Relaxed surfaces of Ru4VGe3 (Im-3m)

Miller indices refer to the conventional cell with roughly a = 6.0 Å. A slab's termination, or an adsorbate's site, needn't be the most stable one. Unless it was free, the lattice is the bulk crystal's, which may come from another functional.

A (110) slab (9 Ge, 12 Ru and 3 V atoms, net moment 1.2 μB), relaxed in r2SCAN with the first 12 atoms held:
24
Lattice="5.1909 0 0 -1.7303 4.894 0 0 0 25.1559" pbc="T T F"
Ge 3.408 1.261 5.926
Ge 0.053 3.633 5.926
Ru 0.841 1.19 6.166
Ru 2.619 3.704 6.166
V 1.73 2.447 8.03
Ge 0 0 8.174
Ru 2.595 0 8.2
Ru -0.865 2.447 8.2
Ru 0.865 1.224 10.268
Ge 3.461 1.224 10.268
Ge 0 3.671 10.268
Ru 2.595 3.671 10.268
V 0 0 12.368
Ru 2.595 0 12.364
Ru -0.865 2.447 12.364
Ge 1.73 2.447 12.389
Ru 0.868 1.227 14.438
Ru 2.593 3.667 14.438
Ge 3.482 1.208 14.515
Ge -0.022 3.686 14.515
Ru 2.595 0 16.473
Ru -0.865 2.447 16.473
V 1.73 2.447 16.556
Ge 0 0 16.871

A (110) slab with C added as an adsorbate (1 C, 27 Ge, 36 Ru and 9 V atoms, net moment 0.9 μB), relaxed in r2SCAN with the first 36 atoms held:
73
Lattice="-6.9212 4.894 0 -1.7303 -9.7881 0 0 0 25.1559" pbc="T T F"
Ge -1.677 -6.155 5.926
Ge -5.244 -3.633 5.926
Ge -3.408 -1.261 5.926
Ge -6.974 1.261 5.926
Ge -1.783 1.261 5.926
Ge -5.138 3.633 5.926
Ru -4.302 -6.084 6.166
Ru -7.81 -3.704 6.166
Ru -2.619 -3.704 6.166
Ru -6.032 -1.19 6.166
Ru -0.841 -1.19 6.166
Ru -4.35 1.19 6.166
V -6.921 -2.447 8.03
V -1.73 -2.447 8.03
V -3.461 2.447 8.03
Ru -2.595 -7.341 8.2
Ru -6.056 -4.894 8.2
Ge -3.461 -4.894 8.174
Ru -0.865 -4.894 8.2
Ru -4.326 -2.447 8.2
Ge -5.191 0 8.174
Ru -2.595 0 8.2
Ge 0 0 8.174
Ru -6.056 2.447 8.2
Ru -4.326 -6.118 10.268
Ge -1.73 -6.118 10.268
Ru -7.786 -3.671 10.268
Ge -5.191 -3.671 10.268
Ru -2.595 -3.671 10.268
Ru -6.056 -1.224 10.268
Ge -3.461 -1.224 10.268
Ru -0.865 -1.224 10.268
Ge -6.921 1.224 10.268
Ru -4.326 1.224 10.268
Ge -1.73 1.224 10.268
Ge -5.191 3.671 10.268
Ru -2.593 -7.344 12.348
Ru -7.783 -0.001 12.348
V -8.643 -4.889 12.379
Ru -6.054 -4.884 12.382
V -3.456 -4.897 12.398
Ru -4.335 -2.452 12.382
Ge -6.925 -2.444 12.396
Ge -1.727 -2.448 12.383
V -5.193 -0.01 12.379
Ru -2.595 -0.009 12.36
Ru -6.047 2.45 12.36
Ge -3.459 2.445 12.383
Ru -4.32 -6.161 14.441
Ru -2.552 -3.661 14.441
Ru -0.857 -1.229 14.439
Ru -4.318 1.218 14.439
Ge -3.424 -8.584 14.5
Ge -1.762 -6.095 14.501
Ge -5.161 -3.692 14.514
Ru -7.811 -3.633 14.459
Ru -6.1 -1.212 14.459
Ge -3.48 -1.2 14.503
Ge -6.891 1.195 14.5
Ge -5.22 3.68 14.503
Ru -6.077 -4.913 16.452
Ru -4.314 -2.421 16.452
Ru -2.565 0.035 16.468
Ru -6.078 2.407 16.468
Ru -2.611 -7.234 16.553
Ru -0.971 -4.915 16.553
V -6.806 -2.529 16.648
V -1.69 -2.414 16.598
V -3.478 2.399 16.598
Ge -3.578 -4.811 16.916
Ge -0.016 -0.051 16.857
Ge -5.149 0.032 16.857
C -1.2 -6.492 17.659

A (110) slab with O added as an adsorbate (27 Ge, 1 O, 36 Ru and 9 V atoms, net moment 2.1 μB), relaxed in r2SCAN with the first 36 atoms held:
73
Lattice="-6.9212 4.894 0 -1.7303 -9.7881 0 0 0 25.1559" pbc="T T F"
Ge -1.677 -6.155 5.926
Ge -5.244 -3.633 5.926
Ge -3.408 -1.261 5.926
Ge -6.974 1.261 5.926
Ge -1.783 1.261 5.926
Ge -5.138 3.633 5.926
Ru -4.302 -6.084 6.166
Ru -7.81 -3.704 6.166
Ru -2.619 -3.704 6.166
Ru -6.032 -1.19 6.166
Ru -0.841 -1.19 6.166
Ru -4.35 1.19 6.166
V -6.921 -2.447 8.03
V -1.73 -2.447 8.03
V -3.461 2.447 8.03
Ru -2.595 -7.341 8.2
Ru -6.056 -4.894 8.2
Ge -3.461 -4.894 8.174
Ru -0.865 -4.894 8.2
Ru -4.326 -2.447 8.2
Ge -5.191 0 8.174
Ru -2.595 0 8.2
Ge 0 0 8.174
Ru -6.056 2.447 8.2
Ru -4.326 -6.118 10.268
Ge -1.73 -6.118 10.268
Ru -7.786 -3.671 10.268
Ge -5.191 -3.671 10.268
Ru -2.595 -3.671 10.268
Ru -6.056 -1.224 10.268
Ge -3.461 -1.224 10.268
Ru -0.865 -1.224 10.268
Ge -6.921 1.224 10.268
Ru -4.326 1.224 10.268
Ge -1.73 1.224 10.268
Ge -5.191 3.671 10.268
V -1.73 -9.785 12.383
Ru -2.595 -7.343 12.352
Ru -6.056 -4.888 12.372
V -3.463 -4.892 12.378
Ge -6.923 -2.446 12.388
Ru -4.331 -2.449 12.372
Ge -1.724 -2.446 12.383
Ru -7.784 0.001 12.352
V -5.193 -0.001 12.383
Ru -2.591 -0.006 12.366
Ru -6.049 2.445 12.366
Ge -3.459 2.441 12.383
Ru -4.331 -6.151 14.433
Ru -2.565 -3.654 14.433
Ru -0.85 -1.23 14.444
Ru -4.314 1.212 14.444
Ge -3.42 -8.572 14.533
Ge -1.762 -6.094 14.473
Ge -5.161 -3.691 14.504
Ru -7.792 -3.638 14.451
Ru -6.088 -1.229 14.451
Ge -3.475 -1.203 14.503
Ge -6.9 1.189 14.533
Ge -5.215 3.678 14.503
Ru -2.607 -7.216 16.504
Ru -6.087 -4.892 16.456
Ru -0.986 -4.923 16.504
Ru -4.338 -2.417 16.456
Ru -2.555 -0.009 16.468
Ru -6.033 2.413 16.468
V -5.127 -7.358 16.583
V -6.819 -2.518 16.614
V -1.692 -2.5 16.583
Ge -0.025 -0.053 16.846
Ge -5.149 0.043 16.846
Ge -3.566 -4.819 16.915
O -7.898 -1.755 17.769

A (110) slab (27 Ge, 36 Ru and 9 V atoms, net moment 3.7 μB), relaxed in r2SCAN with the first 36 atoms held:
72
Lattice="-6.9212 4.894 0 -1.7303 -9.7881 0 0 0 25.1559" pbc="T T F"
Ge -1.677 -6.155 5.926
Ge -5.244 -3.633 5.926
Ge -3.408 -1.261 5.926
Ge -6.974 1.261 5.926
Ge -1.783 1.261 5.926
Ge -5.138 3.633 5.926
Ru -4.302 -6.084 6.166
Ru -7.81 -3.704 6.166
Ru -2.619 -3.704 6.166
Ru -6.032 -1.19 6.166
Ru -0.841 -1.19 6.166
Ru -4.35 1.19 6.166
V -6.921 -2.447 8.03
V -1.73 -2.447 8.03
V -3.461 2.447 8.03
Ru -2.595 -7.341 8.2
Ru -6.056 -4.894 8.2
Ge -3.461 -4.894 8.174
Ru -0.865 -4.894 8.2
Ru -4.326 -2.447 8.2
Ge -5.191 0 8.174
Ru -2.595 0 8.2
Ge 0 0 8.174
Ru -6.056 2.447 8.2
Ru -4.326 -6.118 10.268
Ge -1.73 -6.118 10.268
Ru -7.786 -3.671 10.268
Ge -5.191 -3.671 10.268
Ru -2.595 -3.671 10.268
Ru -6.056 -1.224 10.268
Ge -3.461 -1.224 10.268
Ru -0.865 -1.224 10.268
Ge -6.921 1.224 10.268
Ru -4.326 1.224 10.268
Ge -1.73 1.224 10.268
Ge -5.191 3.671 10.268
Ru -2.595 -7.341 12.363
Ru -6.056 -4.894 12.364
V -3.461 -4.894 12.371
Ru -0.865 -4.894 12.363
Ge -6.921 -2.447 12.391
Ru -4.326 -2.447 12.364
Ge -1.73 -2.446 12.39
V -5.191 0 12.372
Ru -2.595 0 12.364
V 0 0.001 12.372
Ru -6.056 2.447 12.364
Ge -3.461 2.447 12.39
Ru -4.329 -6.122 14.438
Ru -7.783 -3.665 14.439
Ru -2.592 -3.665 14.438
Ru -6.06 -1.227 14.439
Ru -0.868 -1.228 14.438
Ru -4.322 1.229 14.438
Ge -1.752 -6.101 14.516
Ge -5.169 -3.685 14.515
Ge -3.482 -1.207 14.516
Ge -6.899 1.209 14.516
Ge -1.709 1.209 14.516
Ge -5.213 3.686 14.516
Ru -2.596 -7.34 16.472
Ru -6.056 -4.892 16.472
Ru -0.866 -4.892 16.472
Ru -4.327 -2.446 16.472
Ru -2.596 0.002 16.474
Ru -6.057 2.448 16.474
V -6.921 -2.446 16.566
V -1.731 -2.446 16.565
V -3.461 2.448 16.565
Ge -1.73 -9.787 16.876
Ge -3.461 -4.893 16.875
Ge -5.191 0.001 16.876
